Relaxed structures from a DFT study of the asymmetric 48.2° grain boundary (5 -7 1)/(-1 -1 1) (Σ15) in L12 Al3Lu

They can include metastable forms and reference structures, such as a clean host or a free molecule. Learned potentials proposed many of the starting structures, and made any amorphous part.

A form of the boundary (192 Al and 64 Lu atoms), relaxed in r2SCAN:
256
Lattice="10.1897 0 0.008 5.0948 14.7075 -0.0008 2.098 2.7882 31.403" pbc="T T T"
Al 5.957 6.144 0.206
Al 11.033 6.169 0.224
Al 13.587 13.541 0.229
Lu 8.492 13.53 0.256
Al 2.538 3.794 0.723
Al 7.639 3.805 0.723
Lu 5.104 11.203 0.727
Al 10.196 11.2 0.736
Al 4.238 1.454 1.224
Al 9.334 1.468 1.207
Lu 11.886 8.832 1.173
Al 6.807 8.855 1.235
Lu 8.513 6.459 1.642
Al 3.39 6.467 1.711
Al 5.947 13.834 1.7
Al 11.027 13.84 1.695
Lu 5.083 4.093 2.145
Al 10.184 4.097 2.161
Al 7.65 11.47 2.216
Al 12.749 11.479 2.178
Al 6.762 1.753 2.648
Al 4.27 9.115 2.588
Lu 1.678 1.747 2.691
Al 9.346 9.14 2.659
Al 5.931 6.802 2.946
Al 11.091 6.75 3.111
Lu 13.569 14.133 3.12
Al 8.489 14.136 3.222
Al 2.539 4.399 3.622
Al 7.599 4.432 3.616
Al 5.151 11.829 3.625
Lu 10.204 11.795 3.63
Al 9.309 2.052 4.083
Al 11.885 9.44 4.067
Al 4.203 2.021 4.163
Lu 6.825 9.421 4.245
Al 8.615 7.098 4.441
Lu 3.475 7.077 4.64
Al 10.982 14.42 4.638
Al 5.939 14.375 4.676
Al 5.054 4.563 5.028
Lu 10.11 4.675 5.04
Al 7.692 12.126 5.1
Al 12.739 12.103 5.065
Al 4.108 9.889 5.155
Lu 6.801 2.336 5.527
Al 6.257 6.917 5.543
Al 1.619 2.319 5.602
Al 9.502 9.744 5.636
Al 10.969 7.468 5.836
Al 13.58 14.739 6.02
Al 2.575 4.802 6.337
Lu 8.421 14.753 6.347
Lu 5.172 12.167 6.62
Al 10.158 12.253 6.746
Al 7.599 4.8 6.869
Al 9.283 2.58 7.145
Al 4.314 2.858 7.107
Lu 12.217 9.971 7.116
Al 5.225 8.764 7.219
Lu 8.33 7.57 7.332
Al 7.486 10.416 7.258
Al 4.971 5.777 7.429
Al 11.103 14.937 7.396
Al 5.607 14.991 7.445
Al 12.911 7.19 7.597
Al 10.593 5.613 7.684
Al 12.681 12.876 7.653
Lu 1.747 2.838 8.587
Al 6.932 2.807 8.986
Al 9.542 13.181 9.399
Al 6.966 5.878 9.547
Lu 9.554 10.223 9.529
Al 4.51 10.275 9.473
Al 6.988 11.751 9.538
Al 4.338 4.295 9.633
Al 7.117 14.523 9.573
Lu 4.495 1.369 9.658
Al 9.405 1.431 9.678
Al 7.019 8.77 9.663
Lu 9.357 4.336 9.786
Al 12.13 5.695 9.822
Lu 4.474 7.323 9.822
Al 9.624 7.274 9.845
Al 12.068 8.705 9.788
Al 12.146 11.531 9.812
Lu 14.636 13.185 9.753
Al 12.156 14.696 9.769
Lu 1.063 1.388 12.025
Al 3.603 2.864 12.014
Lu 6.192 4.305 11.984
Lu 6.131 10.218 12.045
Al 8.676 11.675 12.016
Al 6.135 1.375 12.103
Al 8.714 2.839 12.15
Al 11.247 4.306 12.081
Al 3.647 5.799 12.145
Al 8.694 5.827 12.135
Al 6.173 7.27 12.131
Al 3.592 8.772 12.134
Al 8.704 8.775 12.096
Al 11.183 10.207 12.116
Al 13.785 11.685 12.102
Lu 11.211 13.148 12.074
Al 6.158 13.162 12.066
Al 8.695 14.637 12.058
Al 13.799 14.611 12.136
Lu 11.27 7.261 12.187
Al 2.75 1.385 14.472
Lu 7.847 1.381 14.517
Al 10.406 2.84 14.504
Al 5.307 2.859 14.466
Lu 2.766 4.317 14.481
Al 7.844 4.322 14.51
Al 5.325 5.782 14.493
Al 10.402 5.782 14.53
Lu 7.864 7.272 14.522
Al 12.966 7.269 14.531
Al 10.396 8.741 14.525
Al 5.309 8.752 14.494
Al 7.854 10.22 14.466
Lu 12.929 10.219 14.5
Al 5.301 11.685 14.5
Al 10.384 11.689 14.484
Lu 7.851 13.158 14.461
Al 12.931 13.154 14.513
Al 10.39 14.63 14.483
Al 15.499 14.629 14.496
Al 1.908 2.857 16.906
Al 7.017 2.856 16.92
Al 4.476 4.331 16.889
Lu 9.556 4.327 16.941
Al 7.023 5.796 16.918
Al 12.106 5.8 16.903
Lu 4.478 7.267 16.903
Al 9.553 7.265 16.936
Al 7.011 8.744 16.877
Al 12.098 8.733 16.909
Al 4.441 10.216 16.871
Lu 9.543 10.213 16.88
Al 7.005 11.703 16.872
Al 12.082 11.703 16.91
Al 9.563 13.163 16.893
Lu 14.641 13.168 16.921
Al 7.001 14.645 16.898
Al 12.1 14.626 16.936
Lu 9.56 16.105 16.885
Al 14.657 16.101 16.93
Lu 6.137 10.225 19.215
Al 8.712 2.848 19.344
Al 3.609 2.874 19.266
Lu 6.196 4.338 19.328
Al 11.249 4.324 19.337
Al 3.622 5.8 19.3
Al 6.224 7.278 19.287
Al 8.703 8.71 19.306
Al 13.815 8.713 19.269
Al 11.234 10.216 19.271
Al 8.713 11.658 19.267
Al 13.76 11.686 19.257
Al 6.16 13.18 19.321
Al 8.693 14.647 19.252
Al 11.272 16.11 19.299
Al 8.731 5.81 19.386
Lu 11.276 7.267 19.357
Lu 11.215 13.18 19.419
Al 13.804 14.622 19.389
Lu 16.344 16.098 19.377
Al 5.251 2.789 21.633
Lu 2.771 4.301 21.649
Al 5.261 5.955 21.59
Al 5.339 8.78 21.614
Al 7.783 10.211 21.557
Lu 12.933 10.162 21.581
Al 5.277 11.791 21.58
Lu 8.05 13.149 21.616
Al 10.389 8.716 21.739
Al 8.002 16.054 21.724
Lu 12.913 16.116 21.744
Al 10.29 2.962 21.829
Al 13.069 13.191 21.769
Al 10.419 5.734 21.864
Al 12.898 7.211 21.929
Lu 7.853 7.262 21.873
Al 10.441 11.607 21.855
Al 7.865 4.304 22.003
Al 10.475 14.678 22.417
Lu 15.66 14.648 22.815
Al 4.726 4.609 23.749
Al 6.814 11.872 23.718
Al 4.496 10.295 23.806
Al 6.304 2.548 24.007
Al 11.8 2.494 23.957
Al 12.436 11.708 23.973
Al 9.921 7.07 24.144
Lu 9.077 9.916 24.07
Al 12.183 8.722 24.183
Lu 5.19 7.514 24.286
Al 13.093 14.627 24.295
Al 8.124 14.906 24.257
Al 9.808 12.686 24.533
Al 7.249 5.233 24.656
Lu 12.235 5.319 24.782
Lu 8.986 2.733 25.055
Al 14.832 12.684 25.065
Al 3.827 2.746 25.382
Al 6.438 10.017 25.566
Al 7.905 7.741 25.766
Al 15.788 15.166 25.8
Al 11.151 10.568 25.86
Lu 10.607 15.15 25.875
Al 13.299 7.596 26.247
Al 4.668 5.383 26.337
Al 9.715 5.36 26.302
Lu 7.297 12.811 26.362
Al 12.353 12.922 26.374
Al 11.468 3.11 26.726
Al 6.425 3.065 26.764
Lu 13.932 10.409 26.762
Al 8.792 10.387 26.961
Lu 10.582 8.065 27.157
Al 13.204 15.465 27.239
Al 5.522 8.045 27.335
Al 8.098 15.433 27.32
Lu 7.203 5.69 27.773
Al 12.256 5.656 27.777
Al 9.808 13.053 27.786
Al 14.868 13.087 27.781
Al 8.918 3.349 28.18
Lu 3.838 3.353 28.282
Al 6.316 10.735 28.291
Al 11.476 10.683 28.456
Al 8.061 8.345 28.743
Lu 15.729 15.739 28.711
Al 13.137 8.371 28.815
Al 10.645 15.733 28.754
Al 4.658 6.006 29.224
Al 9.757 6.015 29.187
Al 7.223 13.388 29.242
Lu 12.324 13.392 29.258
Al 6.38 3.646 29.707
Al 11.46 3.652 29.703
Al 14.017 11.019 29.692
Lu 8.894 11.027 29.76
Al 10.6 8.63 30.168
Lu 5.521 8.654 30.229
Al 8.073 16.017 30.196
Al 13.169 16.031 30.178
Al 7.211 6.285 30.667
Lu 12.303 6.282 30.675
Al 9.768 13.681 30.679
Al 14.869 13.692 30.679
Lu 8.915 3.956 31.146
Al 3.82 3.944 31.174
Al 6.374 11.316 31.178
Al 11.45 11.341 31.196

A form of the boundary (192 Al and 64 Lu atoms), relaxed in r2SCAN:
256
Lattice="10.1897 0 0.0052 5.0948 14.7075 0.0056 2.0595 2.7243 31.4274" pbc="T T T"
Al 11.038 6.177 0.242
Al 13.586 13.533 0.23
Al 5.94 6.188 0.252
Lu 8.487 13.528 0.261
Al 2.549 3.806 0.718
Al 7.641 3.821 0.703
Lu 5.094 11.185 0.729
Al 10.177 11.172 0.732
Al 4.247 1.468 1.207
Al 9.338 1.479 1.2
Al 6.806 8.833 1.238
Lu 11.887 8.825 1.18
Al 3.394 6.475 1.726
Lu 8.507 6.458 1.656
Al 5.944 13.833 1.686
Al 11.037 13.826 1.671
Lu 5.095 4.118 2.155
Al 10.2 4.11 2.158
Al 7.639 11.454 2.207
Al 12.744 11.467 2.176
Al 6.773 1.753 2.616
Al 4.291 9.063 2.59
Lu 1.694 1.759 2.674
Al 9.329 9.116 2.679
Al 5.97 6.767 3.107
Al 11.049 6.779 3.145
Lu 13.574 14.127 3.105
Al 8.502 14.142 3.165
Al 2.546 4.426 3.628
Al 7.644 4.374 3.572
Al 5.154 11.82 3.604
Lu 10.182 11.789 3.619
Al 9.335 2.046 4.063
Al 4.234 2.092 4.118
Al 11.844 9.435 4.076
Lu 6.795 9.401 4.269
Al 8.458 7.016 4.476
Al 5.939 14.382 4.616
Al 11.015 14.426 4.577
Lu 3.474 7.101 4.679
Al 5.157 4.644 5.036
Lu 10.112 4.683 5.05
Al 4.06 9.908 5.112
Al 7.675 12.108 5.066
Al 12.715 12.115 5.052
Lu 6.828 2.313 5.481
Al 1.62 2.347 5.578
Al 9.439 9.772 5.714
Al 10.906 7.495 5.855
Al 13.614 14.735 6.027
Lu 8.492 14.837 6.098
Al 2.653 4.802 6.357
Lu 5.127 12.165 6.56
Al 10.24 12.343 6.654
Al 7.598 4.73 6.824
Al 9.31 2.549 7.127
Al 4.353 2.837 7.066
Lu 12.2 9.989 7.116
Al 5.193 6.05 7.249
Al 5.092 8.788 7.191
Lu 8.147 7.492 7.292
Al 7.305 10.229 7.266
Al 5.727 14.949 7.414
Al 11.112 14.972 7.374
Al 12.885 7.171 7.596
Al 10.581 5.628 7.679
Al 12.672 12.892 7.669
Al 7.818 12.717 7.785
Lu 1.766 2.831 8.555
Al 6.945 2.756 8.936
Al 4.358 4.328 9.482
Al 6.928 5.81 9.514
Al 4.439 10.225 9.489
Lu 9.491 10.241 9.47
Al 9.641 13.19 9.614
Lu 4.488 1.371 9.667
Al 9.428 1.4 9.652
Al 6.993 8.712 9.701
Al 7.113 14.53 9.691
Lu 9.354 4.303 9.769
Al 12.117 5.672 9.81
Lu 4.456 7.293 9.803
Al 9.584 7.265 9.796
Al 12.023 8.689 9.78
Al 12.125 11.518 9.825
Al 6.871 11.587 9.805
Lu 14.628 13.157 9.764
Al 12.16 14.69 9.775
Lu 1.047 1.371 12.045
Al 3.575 2.866 11.989
Lu 6.156 4.282 11.966
Al 6.11 1.358 12.116
Al 8.689 2.814 12.138
Al 11.217 4.288 12.076
Al 3.615 5.782 12.135
Al 8.661 5.803 12.115
Al 6.129 7.232 12.137
Al 3.553 8.742 12.125
Al 8.68 8.747 12.091
Lu 6.093 10.169 12.103
Al 11.153 10.179 12.116
Al 8.665 11.645 12.076
Al 13.762 11.66 12.121
Al 6.126 13.136 12.127
Lu 11.212 13.128 12.118
Al 8.689 14.616 12.094
Al 13.79 14.594 12.144
Lu 11.233 7.232 12.177
Al 2.734 1.363 14.488
Lu 7.826 1.36 14.518
Al 5.279 2.836 14.47
Al 10.38 2.821 14.506
Lu 2.737 4.292 14.473
Al 7.817 4.298 14.498
Al 5.294 5.755 14.494
Al 10.375 5.762 14.525
Lu 7.835 7.25 14.521
Al 12.942 7.244 14.526
Al 5.276 8.716 14.519
Al 10.375 8.718 14.529
Al 7.837 10.196 14.495
Lu 12.909 10.196 14.507
Al 5.281 11.66 14.538
Al 10.366 11.666 14.513
Lu 7.835 13.136 14.503
Al 12.923 13.132 14.538
Al 10.374 14.605 14.514
Al 15.481 14.608 14.521
Al 1.879 2.83 16.905
Al 6.986 2.833 16.912
Al 4.437 4.307 16.888
Lu 9.525 4.302 16.923
Al 6.994 5.772 16.913
Al 12.079 5.778 16.888
Lu 4.451 7.242 16.919
Al 9.523 7.242 16.931
Al 6.985 8.72 16.896
Al 12.084 8.722 16.907
Al 4.418 10.194 16.899
Lu 9.525 10.189 16.905
Al 6.985 11.677 16.901
Al 12.066 11.683 16.932
Al 9.543 13.14 16.928
Al 6.98 14.617 16.92
Lu 9.534 16.079 16.908
Al 14.626 16.075 16.938
Lu 14.623 13.146 16.952
Al 12.081 14.603 16.955
Lu 6.128 10.206 19.249
Al 3.57 2.845 19.281
Al 8.671 2.822 19.332
Lu 6.148 4.31 19.308
Al 11.234 4.302 19.299
Al 3.599 5.778 19.305
Al 8.695 5.793 19.35
Al 6.207 7.26 19.31
Lu 11.267 7.269 19.322
Al 8.68 8.691 19.335
Al 13.807 8.696 19.301
Al 11.231 10.206 19.288
Al 8.699 11.635 19.311
Al 13.745 11.656 19.291
Al 6.143 13.15 19.35
Al 8.672 14.624 19.288
Al 11.25 16.08 19.31
Al 13.785 14.572 19.437
Lu 16.313 16.067 19.381
Lu 11.204 13.156 19.46
Al 5.235 5.92 21.601
Al 10.489 5.851 21.621
Al 5.337 8.75 21.646
Lu 12.904 10.146 21.623
Al 7.776 10.173 21.63
Al 5.243 11.766 21.616
Al 5.2 2.748 21.651
Al 10.247 2.908 21.734
Lu 2.732 4.281 21.662
Al 10.367 8.727 21.725
Lu 8.006 13.136 21.656
Al 7.719 4.248 21.812
Al 7.932 16.039 21.773
Lu 12.872 16.067 21.759
Al 12.921 7.213 21.936
Al 10.432 11.629 21.912
Al 13.002 13.111 21.943
Lu 7.869 7.197 21.956
Al 10.415 14.682 22.49
Lu 15.594 14.607 22.871
Al 9.542 4.721 23.64
Al 6.779 11.811 23.747
Al 4.688 4.547 23.757
Al 4.475 10.267 23.83
Al 11.633 2.489 24.012
Al 6.248 2.467 24.052
Lu 9.213 9.946 24.134
Al 10.055 7.209 24.159
Al 12.268 8.65 24.235
Al 12.167 11.389 24.177
Lu 5.16 7.449 24.31
Al 8.05 14.889 24.299
Al 13.007 14.601 24.36
Al 9.762 12.709 24.602
Al 7.12 5.095 24.772
Lu 12.233 5.273 24.866
Al 14.707 12.636 25.069
Lu 8.868 2.601 25.328
Al 3.746 2.703 25.399
Al 6.454 9.943 25.571
Al 7.921 7.666 25.712
Al 15.74 15.091 25.848
Lu 10.532 15.125 25.945
Al 13.3 7.53 26.313
Al 4.645 5.323 26.374
Al 9.685 5.331 26.36
Lu 7.248 12.755 26.376
Al 12.203 12.794 26.39
Lu 13.886 10.337 26.746
Al 6.345 3.012 26.849
Al 11.421 3.056 26.81
Al 8.902 10.422 26.95
Lu 10.565 8.037 27.157
Al 5.516 8.003 27.35
Al 13.127 15.346 27.308
Al 8.025 15.392 27.363
Lu 7.178 5.649 27.807
Al 12.206 5.618 27.821
Al 14.814 13.012 27.798
Al 9.716 13.065 27.853
Lu 3.786 3.311 28.321
Al 8.858 3.296 28.261
Al 6.311 10.659 28.281
Al 11.39 10.671 28.318
Al 8.031 8.322 28.747
Al 13.069 8.376 28.836
Al 10.587 15.685 28.81
Lu 15.666 15.679 28.752
Al 4.617 5.971 29.25
Al 9.721 5.984 29.219
Al 7.16 13.328 29.268
Lu 12.265 13.32 29.271
Al 11.416 3.605 29.739
Al 13.966 10.964 29.7
Al 6.324 3.612 29.755
Lu 8.853 10.98 29.77
Lu 5.473 8.613 30.246
Al 10.554 8.605 30.188
Al 8.022 15.96 30.226
Al 13.113 15.97 30.219
Al 7.183 6.266 30.694
Lu 12.266 6.254 30.697
Al 9.72 13.618 30.723
Al 14.811 13.632 30.707
Al 3.774 3.905 31.196
Lu 8.873 3.911 31.165
Al 11.42 11.25 31.174
Al 6.322 11.261 31.184

A form of the boundary (192 Al and 64 Lu atoms), relaxed in r2SCAN:
256
Lattice="10.1897 0 -0.0031 5.0948 14.7075 0.0048 3.265 5.0204 31.1839" pbc="T T T"
Al 0 0 0
Lu 5.095 0 0
Al 2.547 7.354 0
Al 7.642 7.354 0
Lu 6.797 12.338 0.41
Al 4.248 5.011 0.503
Al 9.341 5.009 0.515
Al 11.875 12.339 0.467
Al 8.483 9.989 0.915
Lu 13.583 9.985 0.932
Al 5.946 2.65 1.013
Al 11.032 2.663 0.993
Al 2.516 0.304 1.355
Al 5.11 7.656 1.437
Al 7.65 0.301 1.497
Lu 10.192 7.662 1.457
Al 9.333 12.656 1.908
Al 14.437 12.654 1.889
Lu 6.775 5.303 1.976
Al 11.89 5.329 1.959
Lu 3.426 2.957 2.42
Al 5.937 10.286 2.366
Al 11.049 10.285 2.382
Al 8.479 2.976 2.52
Al 5.127 0.59 2.895
Al 7.653 7.926 2.925
Al 12.727 7.93 2.931
Lu 10.175 0.624 3.011
Al 6.768 12.885 3.266
Al 4.206 5.642 3.37
Al 9.341 5.563 3.376
Lu 11.874 12.893 3.366
Al 10.987 3.37 3.682
Al 13.593 10.531 3.776
Lu 8.502 10.574 3.778
Al 2.688 0.652 4.029
Al 5.994 3.257 4.018
Lu 5.1 8.239 4.329
Al 7.491 0.953 4.405
Al 10.271 8.309 4.366
Al 14.452 13.121 4.648
Al 9.361 13.205 4.769
Al 6.751 5.856 4.932
Lu 11.861 5.886 4.995
Al 3.58 3.74 5.272
Al 5.889 10.883 5.267
Al 10.996 10.872 5.499
Lu 8.695 3.513 5.645
Al 7.577 8.649 5.819
Lu 4.762 1.192 5.928
Al 1.558 2.121 5.94
Al 9.157 6.408 5.908
Al 12.79 8.66 5.903
Lu 6.772 13.623 6.059
Al 14.577 15.348 6.134
Al 11.899 13.681 6.197
Al 4.313 6.211 6.264
Al 13.523 11.377 6.301
Al 8.455 11.242 6.521
Al 5.833 3.973 6.953
Lu 10.102 8.624 7.416
Al 5.016 8.743 7.49
Lu 2.67 3.978 8.15
Al 10.206 5.433 8.106
Lu 7.344 6.764 8.118
Al 12.545 7.014 8.097
Al 10.226 2.472 8.283
Al 5.121 11.468 8.312
Al 7.603 15.628 8.326
Al 10.252 11.41 8.45
Al 10.124 14.183 8.379
Lu 12.648 15.773 8.373
Al 7.935 3.94 8.547
Al 7.509 9.754 8.478
Al 15.264 14.232 8.476
Al 12.789 12.846 8.566
Al 4.895 2.197 8.661
Lu 12.748 9.94 8.669
Al 4.746 5.941 8.778
Lu 7.643 12.742 8.875
Al 8.42 8.375 10.63
Lu 5.911 4.007 10.734
Al 10.935 4.009 10.669
Al 8.517 5.431 10.727
Lu 10.988 6.947 10.669
Lu 5.783 9.873 10.74
Al 3.357 2.495 10.825
Al 8.525 2.614 10.815
Al 3.431 8.167 10.781
Al 10.766 9.814 10.753
Al 13.561 14.235 10.836
Lu 16.089 15.776 10.821
Al 3.299 5.445 10.866
Al 5.859 6.951 10.882
Al 8.476 11.089 10.943
Al 13.573 11.526 10.895
Al 5.687 12.841 10.926
Lu 10.925 12.792 10.863
Al 8.534 14.511 10.888
Al 10.911 15.756 10.873
Al 10.143 5.478 13.139
Al 10.112 8.381 13.147
Lu 12.647 9.86 13.111
Lu 7.576 12.816 13.145
Al 5.04 2.535 13.187
Al 10.139 2.529 13.186
Lu 2.475 3.983 13.214
Al 7.584 3.999 13.162
Al 5.043 5.442 13.174
Lu 7.586 6.919 13.185
Al 12.655 6.922 13.154
Al 5.02 8.402 13.183
Al 7.533 9.848 13.193
Al 5.014 11.337 13.208
Al 10.107 11.322 13.218
Al 12.654 12.822 13.226
Al 10.126 14.294 13.238
Al 15.213 14.291 13.215
Al 7.576 15.767 13.219
Lu 12.683 15.774 13.183
Al 6.723 2.517 15.591
Al 11.817 2.517 15.588
Al 4.175 3.983 15.593
Lu 9.278 3.989 15.563
Al 6.727 5.455 15.584
Al 11.817 5.47 15.593
Lu 4.182 6.922 15.567
Al 9.289 6.929 15.582
Al 6.721 8.402 15.603
Al 11.816 8.393 15.573
Lu 9.27 9.871 15.591
Al 14.365 9.871 15.588
Al 6.724 11.348 15.61
Al 11.819 11.339 15.58
Al 9.251 12.812 15.6
Lu 14.358 12.82 15.615
Al 6.723 14.271 15.589
Al 11.813 14.286 15.599
Lu 9.262 15.753 15.62
Al 14.365 15.758 15.589
Al 8.414 5.448 17.945
Lu 5.857 3.968 18
Al 10.964 3.975 17.964
Al 3.327 5.45 17.968
Al 5.886 6.919 17.956
Lu 10.964 6.925 18.038
Al 8.433 8.42 17.964
Al 13.526 8.404 17.975
Al 11.007 9.893 17.99
Al 13.52 11.339 17.999
Al 8.428 11.36 18.036
Al 5.885 12.82 18.028
Lu 10.954 12.823 17.998
Al 8.397 14.263 18.044
Al 13.497 14.3 18.008
Al 10.955 15.742 18.021
Lu 16.065 15.758 17.969
Al 8.401 17.213 17.997
Al 13.5 17.207 17.995
Lu 5.893 9.881 18.072
Al 10.064 8.653 20.239
Al 7.628 3.986 20.309
Al 10.006 5.23 20.294
Al 4.978 5.507 20.346
Lu 7.615 6.95 20.32
Al 12.853 6.901 20.257
Al 4.967 8.215 20.287
Al 12.681 12.791 20.301
Al 15.241 14.296 20.317
Lu 2.451 3.965 20.362
Al 7.774 9.927 20.43
Lu 12.757 9.869 20.442
Al 15.109 11.575 20.401
Lu 12.629 15.735 20.449
Al 10.015 17.127 20.368
Al 15.182 17.246 20.357
Lu 7.552 12.794 20.514
Al 10.023 14.31 20.456
Al 7.605 15.732 20.513
Al 10.12 11.366 20.553
Lu 10.897 6.999 22.307
Al 13.794 13.801 22.405
Lu 5.792 9.802 22.513
Al 13.644 17.545 22.522
Al 5.751 6.895 22.617
Al 10.605 15.802 22.635
Al 3.276 5.509 22.706
Al 8.288 8.331 22.733
Al 11.031 9.988 22.705
Lu 5.891 3.968 22.809
Al 8.416 5.559 22.804
Al 10.937 4.114 22.857
Al 13.419 8.274 22.871
Al 8.314 17.269 22.9
Lu 15.869 15.763 23.033
Al 5.995 12.727 23.086
Lu 11.196 12.977 23.065
Al 8.334 14.309 23.076
Al 13.524 10.998 23.692
Lu 8.438 11.117 23.766
Al 12.707 15.768 24.23
Al 10.085 8.5 24.662
Al 5.017 8.365 24.882
Al 14.227 13.531 24.919
Al 3.963 4.394 25.048
Al 6.641 6.06 24.986
Lu 11.768 6.118 25.124
Al 16.982 17.62 25.243
Al 5.75 11.081 25.28
Al 9.383 13.333 25.275
Lu 13.778 18.55 25.254
Al 10.963 11.092 25.363
Lu 9.845 16.229 25.538
Al 7.544 8.87 25.683
Al 12.651 8.859 25.915
Al 14.96 16.001 25.911
Lu 6.679 13.856 26.188
Al 11.789 13.885 26.25
Al 9.179 6.537 26.414
Al 4.088 6.62 26.534
Al 8.269 11.433 26.817
Al 11.049 18.788 26.778
Lu 13.44 11.502 26.854
Al 10.757 4.382 27.149
Al 12.546 16.484 27.165
Al 4.947 9.21 27.407
Lu 10.038 9.168 27.405
Al 7.553 16.371 27.5
Lu 6.666 6.848 27.817
Al 14.334 14.1 27.812
Al 9.199 14.178 27.807
Al 11.772 6.857 27.917
Lu 8.365 19.117 28.172
Al 5.813 11.811 28.251
Al 10.887 11.815 28.258
Al 13.413 19.152 28.288
Al 10.061 16.765 28.662
Al 7.491 9.456 28.801
Al 12.603 9.455 28.816
Lu 15.114 16.784 28.763
Al 6.65 14.413 29.224
Lu 11.765 14.439 29.207
Al 4.103 7.088 29.293
Al 9.207 7.085 29.274
Lu 8.348 12.08 29.726
Al 13.429 12.085 29.745
Al 10.89 19.441 29.685
Al 16.024 19.437 29.827
Al 7.508 17.078 30.19
Al 12.594 17.091 30.17
Lu 4.956 9.756 30.251
Al 10.057 9.752 30.268
Al 6.665 7.402 30.716
Al 9.199 14.732 30.667
Al 14.292 14.73 30.679
Lu 11.742 7.403 30.773
